Relaxed point defects in B4C (Cm)

Each is one defect in a periodic cell, named by the atoms that it adds and removes. Nearby atoms may have rearranged, and its site needn't be the most stable one. Unless it was free, the lattice is the bulk crystal's, which may come from another functional.

Mn in place of one C atom (B96C23Mn, charge +1, atomic moments summing to 3.7 μB), loosely relaxed in r2SCAN:
120
Lattice="-4.8624 0 8.8413 -8.7532 -5.5942 -0.0008 8.7532 -5.5942 0.0008" pbc="T T T"
B 8.732 -5.592 0.014
B 0.848 -9.755 0.538
B -3.569 -6.966 0.534
B 0.86 -7.044 0.522
B 5.231 -6.945 0.53
B -3.563 -4.224 0.531
B 5.236 -4.242 0.527
B 0.858 -4.142 0.521
B 0.849 -1.429 0.536
B -6.394 -6.502 1.327
B 2.354 -6.49 1.342
B -6.392 -4.69 1.328
B 2.355 -4.701 1.34
B -2.014 -9.297 1.373
B -5.023 -7.531 1.408
B -2.058 -7.512 1.365
B 3.778 -7.45 1.427
B -0.563 -6.526 1.424
B -0.561 -4.659 1.422
B -5.017 -3.664 1.415
B -2.056 -3.67 1.362
B 3.777 -3.741 1.423
B -2.013 -1.886 1.368
B -0.575 -10.281 1.462
B -0.574 -0.9 1.462
B -3.642 -7.052 2.333
B -7.796 -7.005 2.29
B 0.942 -7.031 2.281
B 5.29 -6.939 2.278
B -7.795 -4.181 2.292
B 0.943 -4.155 2.281
B 5.291 -4.243 2.276
B -3.617 -4.124 2.332
Mn -2.203 -5.581 2.564
B -2.615 -8.411 2.818
B -6.818 -5.594 2.797
B 1.817 -5.592 2.8
B -2.609 -2.765 2.821
B -4.415 -8.464 2.916
B -8.69 -5.594 2.939
B 0.051 -5.593 2.922
B -4.409 -2.724 2.922
C 1.064 -8.393 3.109
C 5.432 -5.592 3.115
C 1.065 -2.794 3.108
B -4.185 -5.612 3.241
B -0.281 -8.421 3.588
B 4.093 -5.589 3.61
B -0.278 -2.762 3.589
C -5.663 -5.591 3.966
C -1.631 -8.389 4.086
C 2.747 -5.591 4.094
C -1.627 -2.791 4.089
B -6.807 -8.375 4.422
C -5.094 -8.417 4.404
C -9.452 -5.59 4.407
C -0.722 -5.591 4.428
B 6.318 -5.592 4.425
B -6.805 -2.812 4.422
C -5.091 -2.766 4.407
B -2.483 -5.585 4.55
B -5.858 -6.921 4.882
B -5.853 -4.263 4.883
B -1.569 -9.752 4.955
B -1.581 -7.047 4.972
B 2.797 -6.952 4.961
B 2.797 -4.232 4.96
B -1.58 -4.134 4.978
B -1.565 -1.43 4.955
B -4.442 -9.306 5.779
B -4.433 -7.515 5.774
B -7.363 -7.444 5.822
B -8.808 -6.49 5.77
B -0.06 -6.505 5.783
B -8.808 -4.695 5.769
B -0.061 -4.68 5.784
B -7.361 -3.739 5.825
B -4.431 -3.67 5.779
B -4.441 -1.881 5.779
B -3.013 -10.282 5.859
B 1.362 -7.5 5.854
B -3.036 -6.521 5.887
B -3.034 -4.66 5.891
B 1.362 -3.682 5.859
B -3.012 -0.902 5.861
B -1.497 -9.764 6.7
B -5.861 -6.958 6.672
B -1.5 -7.018 6.712
B 2.868 -6.965 6.707
B -5.859 -4.225 6.672
B -1.501 -4.166 6.714
B 2.87 -4.217 6.705
B -1.494 -1.421 6.699
B -5.009 -8.393 7.217
B -9.379 -5.592 7.22
B -0.632 -5.592 7.222
B -5.008 -2.789 7.218
B -6.799 -8.37 7.318
B -11.176 -5.594 7.328
B -2.43 -5.591 7.339
B -6.797 -2.814 7.32
C -1.382 -8.39 7.525
C -5.75 -5.592 7.516
C 3.003 -5.59 7.534
C -1.379 -2.797 7.523
B -2.727 -8.41 8
B -7.107 -5.595 7.962
B 1.661 -5.593 7.989
B -2.723 -2.773 8.001
C -4.064 -8.397 8.51
C -8.436 -5.594 8.524
C 0.325 -5.595 8.501
C -4.06 -2.787 8.51
C -7.538 -8.378 8.818
B -0.51 -8.371 8.836
C -11.906 -5.592 8.814
B -4.878 -5.594 8.829
C -3.16 -5.594 8.821
C -7.534 -2.804 8.819
B -0.513 -2.818 8.835

Cr in place of one B atom (B95C24Cr, charge +3), loosely relaxed in r2SCAN:
120
Lattice="-4.8624 0 8.8413 -8.7532 -5.5942 -0.0008 8.7532 -5.5942 0.0008" pbc="T T T"
B 0.844 -9.72 0.505
B -3.464 -6.96 0.488
B 0.882 -7.029 0.524
B 5.229 -6.966 0.531
B -3.466 -4.237 0.487
B 0.879 -4.168 0.522
B 5.234 -4.23 0.528
B 0.849 -1.477 0.507
B -2.007 -9.287 1.34
B -1.959 -7.494 1.324
B -6.461 -6.492 1.341
B -6.461 -4.709 1.339
B -1.959 -3.702 1.325
B -2.009 -1.911 1.34
B -0.591 -10.276 1.43
B -0.556 -6.502 1.431
B 2.381 -6.504 1.359
B -0.557 -4.694 1.428
B 2.382 -4.699 1.354
B -0.59 -0.92 1.43
B -4.899 -7.478 1.459
B 3.796 -7.499 1.463
B -4.901 -3.718 1.465
B 3.796 -3.701 1.461
B 0.89 -9.735 2.273
B -3.368 -6.974 2.28
B 0.945 -7.016 2.277
B 5.326 -6.966 2.283
B -3.364 -4.224 2.28
B 0.944 -4.179 2.275
B 5.326 -4.23 2.281
B 0.891 -1.46 2.272
Cr -4.946 -5.597 2.593
B -2.534 -8.408 2.815
B -7.042 -5.597 2.795
B 1.822 -5.596 2.802
B -2.533 -2.788 2.816
B -8.786 -5.6 2.921
B 0.026 -5.597 2.912
B -4.329 -8.42 2.95
B -4.332 -2.779 2.952
C 1.075 -8.394 3.101
C -3.182 -5.598 3.098
C 5.439 -5.599 3.104
C 1.074 -2.804 3.099
B -0.259 -8.368 3.607
B 4.099 -5.596 3.602
B -0.259 -2.826 3.608
C -1.604 -8.39 4.095
C -5.991 -5.593 4.083
C 2.759 -5.595 4.093
C -1.603 -2.802 4.098
C -5.067 -8.396 4.405
C -9.475 -5.595 4.403
C -0.693 -5.592 4.404
B 6.308 -5.597 4.431
B -6.802 -2.799 4.413
C -5.066 -2.793 4.408
B 1.951 -2.802 4.413
B -2.425 -5.599 4.451
B -5.901 -6.969 4.921
B -5.892 -4.221 4.923
B -1.569 -9.752 4.953
B -1.553 -7.039 4.961
B 2.813 -6.952 4.952
B -1.552 -4.157 4.96
B 2.818 -4.239 4.951
B -1.566 -1.44 4.952
B -4.427 -9.296 5.774
B -7.377 -7.465 5.835
B -4.417 -7.489 5.763
B 1.373 -7.495 5.848
B -8.808 -6.496 5.76
B -0.045 -6.499 5.77
B -8.809 -4.698 5.76
B -0.042 -4.695 5.771
B -7.378 -3.725 5.837
B -4.417 -3.705 5.768
B -4.429 -1.9 5.772
B -3.008 -10.28 5.86
B -3.005 -6.506 5.862
B -3.005 -4.688 5.862
B 1.376 -3.698 5.852
B -3.009 -0.912 5.862
B -1.488 -9.768 6.698
B -5.856 -6.959 6.685
B -1.481 -7.02 6.705
B 2.881 -6.976 6.696
B -5.857 -4.235 6.686
B -1.482 -4.174 6.705
B 2.889 -4.217 6.694
B -1.487 -1.425 6.697
B -4.994 -8.384 7.209
B -9.364 -5.597 7.209
B -0.609 -5.598 7.22
B -4.996 -2.807 7.21
B -6.783 -8.383 7.313
B -11.157 -5.598 7.323
B -2.406 -5.597 7.335
B -6.785 -2.813 7.314
C -1.352 -8.401 7.525
C -5.709 -5.597 7.511
C 3.004 -5.595 7.52
C -1.353 -2.791 7.526
B -2.71 -8.374 7.958
B -7.058 -5.597 7.956
B 1.656 -5.597 7.987
B -2.711 -2.825 7.954
C -4.04 -8.38 8.494
C -8.396 -5.598 8.489
C 0.324 -5.601 8.526
C -4.042 -2.814 8.493
B -9.24 -8.384 8.829
C -7.507 -8.389 8.804
C -11.913 -5.595 8.8
B -4.852 -5.6 8.836
C -3.12 -5.599 8.821
B 3.876 -5.599 8.827
B -9.24 -2.813 8.828
C -7.508 -2.804 8.806

Cr in place of one B atom (B95C24Cr, charge +1, atomic moments summing to 1.8 μB), loosely relaxed in r2SCAN:
120
Lattice="-4.8624 0 8.8413 -8.7532 -5.5942 -0.0008 8.7532 -5.5942 0.0008" pbc="T T T"
B -4.373 -2.808 0.005
B 0.849 -9.725 0.527
B -3.454 -6.965 0.504
B 0.894 -7.022 0.525
B 5.244 -6.958 0.531
B -3.461 -4.225 0.514
B 0.89 -4.16 0.525
B 5.257 -4.237 0.529
B 0.86 -1.455 0.516
B -1.991 -9.303 1.339
B -1.939 -7.513 1.327
B -6.447 -6.488 1.344
B -1.958 -3.682 1.327
B -1.995 -1.89 1.342
B -0.581 -10.28 1.423
B -4.889 -7.505 1.44
B -0.544 -6.498 1.429
B 2.395 -6.496 1.358
B -6.422 -4.668 1.358
B -0.55 -4.681 1.426
B 2.394 -4.693 1.352
B -0.584 -0.911 1.427
B 3.813 -7.492 1.464
B -4.922 -3.713 1.467
B 3.819 -3.703 1.45
B 0.898 -9.742 2.28
B -3.3 -6.981 2.282
B 0.956 -7.009 2.277
B 5.336 -6.963 2.282
B -3.323 -4.224 2.283
B 0.954 -4.169 2.275
B 5.342 -4.224 2.281
B 0.898 -1.441 2.277
Cr -4.948 -5.7 2.63
B -2.51 -8.414 2.803
B -7.049 -5.585 2.848
B 1.83 -5.589 2.799
B -2.526 -2.778 2.801
B -4.313 -8.389 2.944
B -8.78 -5.589 2.915
B 0.034 -5.589 2.91
B -4.321 -2.794 2.938
C 1.081 -8.379 3.104
C -3.148 -5.574 3.058
C 5.451 -5.592 3.11
C 1.081 -2.798 3.105
B -0.25 -8.376 3.607
B 4.108 -5.596 3.594
B -0.255 -2.809 3.602
C -1.59 -8.395 4.101
C -6.06 -5.579 4.125
C 2.771 -5.588 4.091
C -1.595 -2.793 4.097
B -2.438 -11.186 4.438
B -6.798 -8.388 4.424
C -5.064 -8.376 4.405
C -9.471 -5.589 4.407
B -2.436 -5.602 4.429
C -0.689 -5.59 4.405
B -6.798 -2.791 4.424
C -5.061 -2.798 4.407
B -5.923 -6.939 4.93
B -5.922 -4.23 4.931
B -1.56 -9.751 4.962
B -1.552 -7.03 4.956
B 2.823 -6.95 4.952
B -1.552 -4.16 4.953
B 2.827 -4.229 4.951
B -1.557 -1.434 4.956
B -4.419 -9.283 5.775
B -4.42 -7.476 5.763
B -8.801 -6.492 5.77
B -0.041 -6.493 5.77
B -8.8 -4.691 5.771
B -0.039 -4.694 5.769
B -4.42 -3.7 5.766
B -4.423 -1.895 5.774
B -3.003 -10.274 5.867
B -7.373 -7.475 5.85
B 1.38 -7.477 5.857
B -3 -6.502 5.856
B -3.005 -4.684 5.85
B -7.373 -3.701 5.855
B 1.383 -3.701 5.859
B -3.002 -0.906 5.868
B -1.482 -9.763 6.707
B -5.856 -6.957 6.688
B -1.478 -7.017 6.7
B 2.892 -6.965 6.698
B -5.857 -4.218 6.689
B -1.48 -4.172 6.697
B 2.899 -4.212 6.697
B -1.48 -1.42 6.703
B -4.984 -8.377 7.21
B -9.355 -5.592 7.219
B -0.605 -5.594 7.216
B -4.989 -2.796 7.212
B -6.774 -8.385 7.318
B -11.153 -5.59 7.334
B -2.399 -5.595 7.325
B -6.78 -2.792 7.324
C -1.35 -8.392 7.532
C -5.711 -5.59 7.518
C 3.02 -5.588 7.522
C -1.349 -2.794 7.527
B -2.7 -8.378 7.985
B -7.054 -5.586 7.976
B 1.671 -5.598 7.986
B -2.702 -2.812 7.968
C -4.036 -8.381 8.502
C -8.39 -5.593 8.502
C 0.335 -5.598 8.512
C -4.034 -2.801 8.497
B -4.864 -11.181 8.835
B -9.226 -8.395 8.835
C -7.493 -8.397 8.807
C -11.895 -5.585 8.82
B -4.843 -5.591 8.838
C -3.11 -5.591 8.818
C -7.503 -2.789 8.811

Cr in place of one B atom (B95C24Cr, charge -1, atomic moments summing to 3.2 μB), loosely relaxed in r2SCAN:
120
Lattice="-4.8624 0 8.8413 -8.7532 -5.5942 -0.0008 8.7532 -5.5942 0.0008" pbc="T T T"
B -4.362 -8.387 0.003
B 0.015 -5.594 0.002
B -4.361 -2.799 0.001
B 0.836 -9.737 0.534
B -3.475 -6.959 0.53
B 0.889 -7.026 0.53
B 5.253 -6.951 0.532
B -3.471 -4.225 0.528
B 0.887 -4.159 0.529
B 5.255 -4.233 0.533
B 0.841 -1.446 0.53
B -1.999 -9.297 1.341
B -1.968 -7.502 1.328
B -6.427 -6.524 1.333
B -6.428 -4.661 1.329
B -1.966 -3.685 1.329
B -1.998 -1.89 1.34
B -0.601 -10.279 1.426
B -4.948 -7.499 1.432
B 3.819 -7.483 1.449
B -0.553 -6.501 1.434
B 2.394 -6.494 1.355
B -0.553 -4.682 1.43
B 2.394 -4.693 1.352
B -4.947 -3.683 1.429
B -0.599 -0.905 1.428
B 3.819 -3.699 1.453
B 0.888 -9.757 2.28
B 0.954 -7.013 2.279
B 5.331 -6.966 2.284
B -3.311 -6.945 2.305
B -3.306 -4.237 2.301
B 0.953 -4.17 2.279
B 5.332 -4.218 2.284
B 0.89 -1.428 2.278
Cr -4.96 -5.585 2.561
B -2.535 -8.4 2.798
B 1.829 -5.591 2.799
B -2.534 -2.783 2.797
B -4.328 -8.377 2.926
B -8.782 -5.593 2.911
B -7.056 -5.592 2.904
B 0.033 -5.592 2.915
B -4.327 -2.808 2.924
C 1.076 -8.384 3.106
C -3.111 -5.59 3.073
C 5.46 -5.592 3.106
C 1.077 -2.8 3.107
B -0.261 -8.386 3.591
B 4.114 -5.593 3.579
B -0.26 -2.799 3.59
C -1.597 -8.392 4.099
C 2.777 -5.591 4.089
C -1.596 -2.791 4.097
C -6.122 -5.595 4.155
B -6.797 -8.383 4.43
C -5.066 -8.378 4.403
B -11.191 -5.593 4.435
C -9.472 -5.591 4.411
B -2.436 -5.593 4.428
C -0.675 -5.593 4.42
B -6.796 -2.804 4.428
C -5.065 -2.806 4.402
B 2.825 -6.959 4.947
B -5.941 -6.918 4.937
B -5.939 -4.271 4.936
B 2.827 -4.226 4.947
B -1.563 -9.75 4.962
B -1.546 -7.023 4.958
B -1.546 -4.162 4.957
B -1.559 -1.434 4.96
B -4.424 -9.285 5.773
B -4.426 -7.479 5.758
B -8.804 -6.495 5.78
B -0.036 -6.493 5.783
B -8.805 -4.693 5.779
B -0.036 -4.695 5.778
B -4.428 -3.71 5.759
B -4.425 -1.903 5.769
B -3.008 -10.277 5.864
B -7.376 -7.488 5.864
B 1.383 -7.481 5.859
B -2.999 -6.5 5.857
B -3 -4.683 5.852
B -7.376 -3.697 5.864
B 1.383 -3.705 5.862
B -3.007 -0.909 5.865
B -1.491 -9.765 6.709
B -5.862 -6.968 6.694
B -1.481 -7.014 6.702
B 2.896 -6.967 6.693
B -5.863 -4.218 6.692
B -1.481 -4.169 6.701
B 2.898 -4.219 6.694
B -1.489 -1.421 6.708
B -4.984 -8.383 7.209
B -9.368 -5.592 7.226
B -0.606 -5.591 7.222
B -4.986 -2.802 7.208
B -6.777 -8.402 7.325
B -11.174 -5.594 7.333
B -2.401 -5.593 7.325
B -6.778 -2.784 7.322
C -1.356 -8.388 7.532
C -5.72 -5.594 7.528
C 3.011 -5.593 7.516
C -1.353 -2.797 7.532
B -2.696 -8.398 8.02
B -7.064 -5.592 7.988
B 1.668 -5.591 7.991
B -2.696 -2.79 8.015
C -4.043 -8.385 8.507
C -8.401 -5.591 8.503
C 0.335 -5.59 8.517
C -4.043 -2.797 8.505
C -7.495 -8.409 8.81
C -11.922 -5.59 8.812
C -3.113 -5.592 8.821
B 3.868 -5.592 8.84
C -7.495 -2.772 8.807

Cr in place of one B atom (B95C24Cr, charge -3, atomic moments summing to 1.8 μB), loosely relaxed in r2SCAN:
120
Lattice="-4.8624 0 8.8413 -8.7532 -5.5942 -0.0008 8.7532 -5.5942 0.0008" pbc="T T T"
B 0.015 -5.592 0.009
B 8.664 -5.596 0.005
B 0.716 -9.726 0.54
B 0.879 -7.042 0.534
B 5.262 -6.948 0.533
B 5.264 -4.237 0.537
B 0.876 -4.14 0.532
B 0.728 -1.461 0.539
B -3.506 -6.944 0.555
B -3.536 -4.253 0.574
B -6.457 -6.585 1.194
B -6.484 -4.625 1.196
B -5.115 -3.608 1.24
B -5.039 -7.546 1.307
B -1.976 -7.49 1.345
B 2.387 -6.478 1.336
B 2.387 -4.692 1.337
B -1.978 -3.695 1.338
B -2.006 -9.287 1.361
B 3.819 -7.459 1.42
B -0.554 -6.498 1.446
B -0.556 -4.682 1.441
B 3.827 -3.715 1.429
B -2.006 -1.902 1.357
B -0.646 -10.293 1.455
B -0.642 -0.896 1.455
B 0.873 -9.759 2.259
B 0.956 -7.008 2.281
B 5.313 -6.978 2.282
B -3.302 -6.916 2.329
Cr -4.964 -5.548 2.297
B -3.267 -4.281 2.335
B 0.952 -4.17 2.282
B 5.32 -4.213 2.284
B 0.884 -1.425 2.259
B -2.562 -8.388 2.806
B 1.832 -5.588 2.796
B -2.564 -2.8 2.802
B -4.359 -8.355 2.897
B -8.727 -5.596 2.932
B -7.002 -5.589 2.882
B 0.033 -5.591 2.925
B -4.369 -2.85 2.883
C 1.076 -8.385 3.098
C -3.135 -5.598 3.107
C 5.469 -5.595 3.105
C 1.078 -2.797 3.103
B -0.276 -8.397 3.544
B -0.275 -2.788 3.547
B 4.125 -5.599 3.575
C -1.599 -8.385 4.097
C -6.03 -5.595 4.08
C 2.785 -5.591 4.084
C -1.601 -2.797 4.095
B -6.797 -8.373 4.426
C -5.069 -8.372 4.388
B -11.169 -5.597 4.428
C -9.443 -5.594 4.421
C -0.68 -5.59 4.432
B -6.801 -2.814 4.424
C -5.074 -2.818 4.381
B -2.451 -5.595 4.457
B 2.828 -6.968 4.94
B -5.908 -6.91 4.913
B -5.91 -4.279 4.911
B 2.834 -4.218 4.943
B -1.55 -9.746 4.963
B -1.543 -7.023 4.973
B -1.544 -4.16 4.975
B -1.546 -1.443 4.965
B -2.996 -10.277 5.845
B -4.404 -9.282 5.761
B -4.403 -7.48 5.754
B -8.8 -6.499 5.794
B -0.045 -6.498 5.801
B -8.802 -4.693 5.789
B -0.045 -4.685 5.799
B -4.41 -3.711 5.753
B -4.408 -1.909 5.753
B -2.995 -0.911 5.847
B -7.354 -7.477 5.863
B 1.39 -7.491 5.859
B -2.991 -6.502 5.869
B -2.993 -4.681 5.863
B -7.36 -3.709 5.862
B 1.393 -3.694 5.864
B -5.833 -9.803 6.685
B -1.496 -9.751 6.72
B -5.835 -6.969 6.689
B -1.504 -7.034 6.725
B -5.842 -4.218 6.685
B -1.505 -4.147 6.73
B -5.838 -1.383 6.681
B -1.494 -1.434 6.723
B -4.909 -8.379 7.213
B -9.379 -5.593 7.226
B -0.622 -5.59 7.229
B -4.925 -2.806 7.205
B -6.734 -8.397 7.326
B -11.206 -5.591 7.306
B -2.41 -5.593 7.33
B -6.742 -2.79 7.321
C -1.375 -8.386 7.542
C -5.724 -5.593 7.531
C 2.984 -5.595 7.493
C -1.377 -2.795 7.558
B -7.071 -5.583 8.001
B 1.647 -5.593 7.975
B -2.512 -8.616 8.508
C -4.014 -8.401 8.537
C -8.412 -5.591 8.505
C 0.331 -5.589 8.524
C -4.035 -2.784 8.526
B -2.549 -2.565 8.472
B -9.154 -8.401 8.789
C -7.458 -8.416 8.813
C -12 -5.59 8.768
C -3.124 -5.588 8.82
B -9.15 -2.784 8.769
C -7.462 -2.762 8.808

Cr in place of one B atom (B95C24Cr, charge -2, atomic moments summing to 2.5 μB), loosely relaxed in r2SCAN:
120
Lattice="-4.8624 0 8.8413 -8.7532 -5.5942 -0.0008 8.7532 -5.5942 0.0008" pbc="T T T"
B -4.37 -8.377 0.012
B 0.014 -5.601 0.004
B 8.697 -5.602 0.005
B 0.7 -9.716 0.541
B -3.476 -6.957 0.534
B 0.882 -7.046 0.533
B 5.28 -6.936 0.526
B 0.882 -4.161 0.526
B 5.24 -4.223 0.538
B 0.862 -1.439 0.527
B -3.54 -4.239 0.579
B -6.489 -4.596 1.16
B -5.153 -3.558 1.186
B -1.982 -7.498 1.347
B 2.395 -6.467 1.337
B -1.962 -3.685 1.321
B -1.986 -1.898 1.346
B -0.642 -10.312 1.442
B -2.02 -9.302 1.356
B 3.832 -7.437 1.415
B -6.41 -6.5 1.375
B -0.556 -6.502 1.442
B -0.554 -4.682 1.428
B 2.384 -4.678 1.351
B -0.594 -0.927 1.44
B -4.94 -7.461 1.457
B 3.805 -3.684 1.454
B 0.885 -9.773 2.264
B 0.957 -7.01 2.279
B 5.324 -6.981 2.28
B -3.373 -6.939 2.317
B -3.192 -4.276 2.335
B 0.947 -4.17 2.28
B 5.313 -4.215 2.29
B 0.9 -1.439 2.282
Cr -4.97 -5.265 2.452
B -2.549 -8.396 2.804
B 1.828 -5.588 2.797
B -2.531 -2.79 2.793
B -4.338 -8.379 2.93
B -8.757 -5.597 2.921
B -7.033 -5.631 2.904
B 0.031 -5.594 2.918
B -4.358 -2.882 2.874
C 1.072 -8.393 3.097
C -3.137 -5.61 3.091
C 5.461 -5.599 3.107
C 1.081 -2.808 3.113
B -0.266 -8.387 3.581
B 4.116 -5.61 3.575
B -0.267 -2.797 3.57
C -1.599 -8.391 4.098
C -6.065 -5.606 4.118
C 2.779 -5.59 4.086
C -1.595 -2.794 4.101
B -6.791 -8.386 4.434
C -5.062 -8.381 4.407
B -11.181 -5.593 4.433
C -9.458 -5.593 4.416
B -2.453 -5.607 4.442
C -0.681 -5.594 4.422
B -6.801 -2.815 4.421
C -5.074 -2.824 4.379
B 2.825 -6.965 4.935
B -5.913 -6.926 4.928
B -5.933 -4.281 4.926
B -1.558 -9.749 4.969
B -1.548 -7.026 4.968
B -1.548 -4.167 4.959
B 2.834 -4.226 4.955
B -1.548 -1.437 4.958
B -4.424 -3.714 5.749
B -4.42 -1.908 5.749
B -4.409 -9.286 5.779
B -4.408 -7.486 5.766
B -8.796 -6.497 5.787
B -0.047 -6.503 5.79
B -8.806 -4.694 5.788
B -0.036 -4.7 5.781
B -3 -10.278 5.861
B -7.359 -7.485 5.865
B 1.384 -7.488 5.852
B -2.996 -6.506 5.868
B -2.999 -4.688 5.853
B -7.372 -3.706 5.861
B 1.392 -3.703 5.869
B -3 -0.911 5.851
B -5.839 -9.808 6.7
B -1.494 -9.751 6.723
B -5.843 -6.973 6.697
B -1.504 -7.039 6.716
B 2.902 -6.972 6.678
B -5.856 -4.222 6.686
B -1.481 -4.176 6.704
B -1.488 -1.421 6.706
B -4.917 -8.38 7.226
B -9.372 -5.593 7.229
B -0.614 -5.6 7.222
B -4.976 -2.802 7.194
B -6.751 -8.396 7.334
B -11.188 -5.595 7.32
B -2.405 -5.606 7.327
B -6.762 -2.786 7.316
C -1.372 -8.38 7.531
C -5.727 -5.594 7.53
C 3 -5.605 7.506
C -1.351 -2.796 7.534
B -7.071 -5.574 8.002
B 1.659 -5.584 7.984
B -2.695 -2.798 8.003
B -2.5 -8.623 8.509
C -4.01 -8.402 8.537
C -8.41 -5.587 8.512
C 0.333 -5.571 8.516
C -4.038 -2.797 8.499
C -7.494 -8.4 8.822
C -11.958 -5.612 8.79
C -3.12 -5.591 8.819
B -9.145 -2.767 8.756
C -7.462 -2.753 8.8

Cr in place of one B atom (B95C24Cr, atomic moments summing to 2.6 μB), loosely relaxed in r2SCAN:
120
Lattice="-4.8624 0 8.8413 -8.7532 -5.5942 -0.0008 8.7532 -5.5942 0.0008" pbc="T T T"
B -4.366 -8.385 0.002
B -4.369 -2.803 0.003
B 0.851 -9.738 0.529
B -3.459 -6.965 0.512
B 0.898 -7.024 0.524
B 5.251 -6.954 0.529
B -3.457 -4.223 0.513
B 0.895 -4.159 0.526
B 5.255 -4.233 0.529
B 0.854 -1.448 0.529
B -1.992 -9.303 1.337
B -1.949 -7.513 1.317
B -1.948 -3.674 1.316
B -1.993 -1.885 1.336
B -0.59 -10.28 1.419
B -4.926 -7.481 1.444
B -6.414 -6.514 1.356
B -0.544 -6.502 1.424
B 2.4 -6.495 1.357
B -6.415 -4.674 1.353
B -0.544 -4.682 1.422
B 2.4 -4.691 1.355
B -4.928 -3.705 1.448
B -0.59 -0.905 1.423
B 3.821 -7.49 1.456
B 3.823 -3.695 1.455
B 0.893 -9.751 2.276
B -3.288 -6.952 2.276
B 0.958 -7.013 2.274
B 5.338 -6.966 2.28
B -3.283 -4.236 2.275
B 0.956 -4.172 2.277
B 5.339 -4.219 2.28
B 0.894 -1.432 2.277
Cr -4.937 -5.588 2.69
B -2.518 -8.406 2.794
B 1.831 -5.592 2.798
B -2.518 -2.779 2.793
B -4.317 -8.373 2.928
B -8.793 -5.592 2.904
B -7.071 -5.591 2.886
B 0.035 -5.593 2.908
B -4.317 -2.814 2.929
C -3.074 -5.593 3.029
C 1.079 -8.383 3.104
C 5.456 -5.593 3.109
C 1.079 -2.801 3.104
B -0.255 -8.383 3.597
B 4.111 -5.593 3.583
B -0.255 -2.802 3.597
C -1.593 -8.393 4.097
C 2.775 -5.591 4.089
C -1.593 -2.79 4.096
C -6.148 -5.592 4.154
B -6.798 -8.388 4.425
C -5.061 -8.37 4.402
C -9.475 -5.592 4.405
B -2.432 -5.592 4.422
C -0.676 -5.589 4.411
B -6.8 -2.798 4.426
C -5.064 -2.813 4.402
B -2.439 0 4.438
B 2.825 -6.957 4.946
B -5.941 -6.935 4.938
B -5.942 -4.25 4.939
B 2.829 -4.227 4.945
B -1.562 -9.752 4.959
B -1.546 -7.025 4.952
B -1.546 -4.159 4.956
B -1.559 -1.434 4.96
B -4.422 -9.283 5.773
B -4.424 -7.477 5.762
B -8.803 -6.495 5.774
B -0.037 -6.492 5.775
B -8.803 -4.693 5.771
B -2.999 -4.683 5.848
B -0.037 -4.695 5.775
B -4.426 -3.71 5.764
B -4.423 -1.904 5.769
B -3.005 -10.276 5.866
B -7.377 -7.488 5.858
B 1.382 -7.477 5.856
B -2.998 -6.5 5.85
B -7.379 -3.696 5.861
B 1.384 -3.707 5.856
B -3.005 -0.909 5.869
B -1.485 -9.765 6.705
B -5.86 -6.966 6.693
B -1.478 -7.015 6.697
B 2.895 -6.967 6.694
B -5.86 -4.219 6.692
B -1.478 -4.17 6.7
B 2.898 -4.218 6.692
B -1.484 -1.42 6.706
B -4.985 -8.385 7.211
B -9.359 -5.591 7.22
B -0.606 -5.593 7.218
B -4.986 -2.799 7.21
B -6.779 -8.398 7.32
B -11.159 -5.592 7.336
B -2.398 -5.594 7.323
B -6.779 -2.789 7.322
C -1.35 -8.39 7.529
C -5.713 -5.593 7.521
C 3.023 -5.592 7.518
C -1.35 -2.795 7.53
B -2.697 -8.387 7.992
B -7.056 -5.593 7.981
B 1.675 -5.593 7.988
B -2.698 -2.798 7.992
C -4.034 -8.386 8.503
C -8.392 -5.592 8.5
C 0.338 -5.593 8.511
C -4.036 -2.797 8.502
C -7.495 -8.403 8.806
C -11.896 -5.592 8.823
B -4.838 -5.593 8.837
C -3.105 -5.59 8.819
B 3.885 -5.594 8.839
C -7.498 -2.78 8.805
